Relaxed crystal structures

FeF3 (Cmcm), relaxed in r2SCAN+U:
{"group": "Cmcm", "cell": {"a": 3.784, "b": 12.549, "c": 3.856}, "sites": [["Fe", "4c", 0, 0.1133, 0.25], ["F", "4c", 0, 0.2547, 0.25], ["F", "4c", 0.5, 0.0864, 0.25], ["F", "4c", 0, 0.9321, 0.25]]}

FeF3 (Cmcm), relaxed in r2SCAN+U:
{"group": "Cmcm", "cell": {"a": 3.773, "b": 29.981, "c": 3.77}, "sites": [["Fe", "4c", 0, 0.0491, 0.25], ["Fe", "4c", 0, 0.1936, 0.25], ["F", "4c", 0, 0.9705, 0.25], ["F", "4c", 0.5, 0.0381, 0.25], ["F", "4c", 0, 0.1074, 0.25], ["F", "4c", 0.5, 0.1765, 0.25], ["F", "4c", 0, 0.1764, 0.75], ["F", "4c", 0, 0.2529, 0.25]]}

FeF3 (Pmma), relaxed in r2SCAN+U:
{"group": "Pmma", "cell": {"a": 3.794, "b": 3.775, "c": 21.265}, "sites": [["Fe", "2e", 0.25, 0, 0.0685], ["Fe", "2e", 0.25, 0, 0.2711], ["Fe", "2f", 0.25, 0.5, 0.5688], ["F", "2e", 0.25, 0, 0.9587], ["F", "2f", 0.25, 0.5, 0.0532], ["F", "2e", 0.25, 0, 0.1507], ["F", "2f", 0.25, 0.5, 0.2472], ["F", "2e", 0.25, 0, 0.7525], ["F", "2e", 0.25, 0, 0.3546], ["F", "2f", 0.25, 0.5, 0.6524], ["F", "2e", 0.25, 0, 0.5518], ["F", "2f", 0.25, 0.5, 0.4591]]}

FeF3 (Pmmn), relaxed in r2SCAN+U:
{"group": "Pmmn", "origin": 2, "cell": {"a": 3.793, "b": 3.775, "c": 21.263}, "sites": [["Fe", "2a", 0.25, 0.25, 0.2825], ["Fe", "2a", 0.25, 0.25, 0.0798], ["Fe", "2b", 0.25, 0.75, 0.5803], ["F", "2a", 0.25, 0.25, 0.9963], ["F", "2b", 0.25, 0.75, 0.1037], ["F", "2b", 0.25, 0.75, 0.8966], ["F", "2a", 0.25, 0.25, 0.2002], ["F", "2b", 0.25, 0.75, 0.2974], ["F", "2b", 0.25, 0.75, 0.6901], ["F", "2a", 0.25, 0.25, 0.3921], ["F", "2a", 0.25, 0.25, 0.5975], ["F", "2b", 0.25, 0.75, 0.4967]]}

FeF3 (C2), relaxed in r2SCAN+U:
{"group": "C2", "cell": {"a": 7.417, "b": 7.427, "c": 23.27, "beta": 94.54}, "sites": [["Fe", "4c", 0.8601, 0.4177, 0.087], ["Fe", "4c", 0.3604, 0.4229, 0.0644], ["Fe", "4c", 0.8962, 0.421, 0.2508], ["Fe", "4c", 0.3911, 0.4138, 0.2431], ["Fe", "4c", 0.9278, 0.4061, 0.4187], ["Fe", "4c", 0.4315, 0.4165, 0.405], ["F", "2a", 0, 0.009, 0], ["F", "4c", 0.8021, 0.3814, 0.0071], ["F", "4c", 0.1145, 0.38, 0.0899], ["F", "4c", 0.3287, 0.659, 0.0948], ["F", "4c", 0.9011, 0.669, 0.0688], ["F", "4c", 0.6116, 0.4442, 0.1027], ["F", "4c", 0.9147, 0.4573, 0.1723], ["F", "4c", 0.3584, 0.3559, 0.1687], ["F", "4c", 0.1492, 0.3722, 0.2683], ["F", "4c", 0.3397, 0.6697, 0.2405], ["F", "4c", 0.9461, 0.6702, 0.2719], ["F", "4c", 0.6442, 0.4731, 0.2446], ["F", "4c", 0.8684, 0.3815, 0.3398], ["F", "4c", 0.4506, 0.4773, 0.3312], ["F", "4c", 0.183, 0.3612, 0.41], ["F", "4c", 0.3894, 0.6504, 0.4351], ["F", "4c", -0.0296, 0.6641, 0.4119], ["F", "4c", 0.6768, 0.4446, 0.437], ["F", "2b", 0, 0.4375, 0.5]]}

FeF3 (C2), relaxed in r2SCAN+U:
{"group": "C2", "cell": {"a": 7.42, "b": 7.44, "c": 31, "beta": 95.95}, "sites": [["Fe", "4c", 0.8666, 0.4188, 0.0653], ["Fe", "4c", 0.3651, 0.4242, 0.0485], ["Fe", "4c", 0.915, 0.4226, 0.1883], ["Fe", "4c", 0.4104, 0.4154, 0.1849], ["Fe", "4c", 0.9661, 0.4114, 0.3124], ["Fe", "4c", 0.4701, 0.4177, 0.3088], ["Fe", "4c", 0.0323, 0.4251, 0.4391], ["Fe", "4c", 0.5202, 0.4151, 0.4296], ["F", "2a", 0, 0.0086, 0], ["F", "4c", 0.8037, 0.3836, 0.0052], ["F", "4c", 0.122, 0.3831, 0.068], ["F", "4c", 0.3374, 0.6606, 0.0711], ["F", "4c", 0.904, 0.6704, 0.0522], ["F", "4c", 0.6188, 0.4432, 0.0772], ["F", "4c", 0.926, 0.4584, 0.1294], ["F", "4c", 0.3712, 0.3601, 0.1286], ["F", "4c", 0.1688, 0.3747, 0.2025], ["F", "4c", 0.3594, 0.671, 0.1821], ["F", "4c", 0.9665, 0.6704, 0.205], ["F", "4c", 0.6629, 0.4748, 0.1852], ["F", "4c", 0.8909, 0.3792, 0.2545], ["F", "4c", 0.4766, 0.4751, 0.2523], ["F", "4c", 0.2158, 0.364, 0.3062], ["F", "4c", 0.4327, 0.6619, 0.3287], ["F", "4c", 0.0174, 0.6635, 0.3071], ["F", "4c", 0.7255, 0.4574, 0.3286], ["F", "4c", 0.051, 0.4474, 0.3801], ["F", "4c", 0.4502, 0.3575, 0.3741], ["F", "4c", 0.7714, 0.4676, 0.4313], ["F", "4c", 0.579, 0.1808, 0.4514], ["F", "4c", 0.9884, 0.167, 0.4351], ["F", "4c", 0.2943, 0.3888, 0.4545], ["F", "2b", 0, 0.3971, 0.5]]}
